Relaxed crystal structures

BaCl2 (I41/amd), relaxed in r2SCAN+rVV10:
{"group": "I4_1/amd", "origin": 1, "cell": {"a": 5.927, "c": 15.162}, "sites": [["Ba", "4a", 0, 0, 0], ["Cl", "8e", 0, 0, 0.2034]]}

BaCl2 (P42/mnm), relaxed in r2SCAN+rVV10:
{"group": "P4_2/mnm", "cell": {"a": 6.972, "c": 4.827}, "sites": [["Ba", "2a", 0, 0, 0], ["Cl", "4f", 0.3084, 0.3084, 0]]}

BaCl2 (P63/mmc), relaxed in r2SCAN+rVV10:
{"group": "P6_3/mmc", "cell": {"a": 5.253, "c": 6.867}, "sites": [["Ba", "2c", "1/3", "2/3", 0.25], ["Cl", "2a", 0, 0, 0], ["Cl", "2d", "1/3", "2/3", 0.75]]}

BaCl2 (R-3m), relaxed in r2SCAN+rVV10:
{"group": "R-3m", "cell": {"a": 11.476, "c": 9.793}, "sites": [["Ba", "9e", 0.5, 0, 0], ["Cl", "18h", 0.1978, 0.3956, 0.0248]]}
